Relaxed structures: CuSn with Co on 1 of 10 Cu sites and In on 5 of 10 Sn sites

The cell and atoms relaxed within their starting symmetry. The learned potential PET-MAD chose the sites of any additives.

The crystal (CoCu9In5Sn5), relaxed in r2SCAN:
20
Lattice="6.4922 -0.0112 0.0309 -0.0125 7.1098 0.0161 -0.0173 -3.537 7.9452" pbc="T T T"
Sn 0.998 4.707 0.705
In 4.248 5.918 0.873
Cu 1.953 -0.041 1.595
Cu 5.233 3.518 1.591
In 6.171 1.175 2.45
In 2.914 2.372 2.408
Cu 3.847 0.002 3.234
Cu 0.653 3.621 3.161
Sn 1.561 -1.128 4.048
In 4.839 4.708 3.972
Cu 5.756 -0.02 4.818
Cu 2.538 3.594 4.811
Sn 3.478 1.205 5.601
In 0.281 2.329 5.563
Co 1.293 -0.006 6.365
Cu 4.495 3.58 6.408
Sn 2.24 -2.294 7.172
Sn 5.574 -1.182 7.166
Cu 3.289 0.012 7.966
Cu -0.006 3.57 7.953
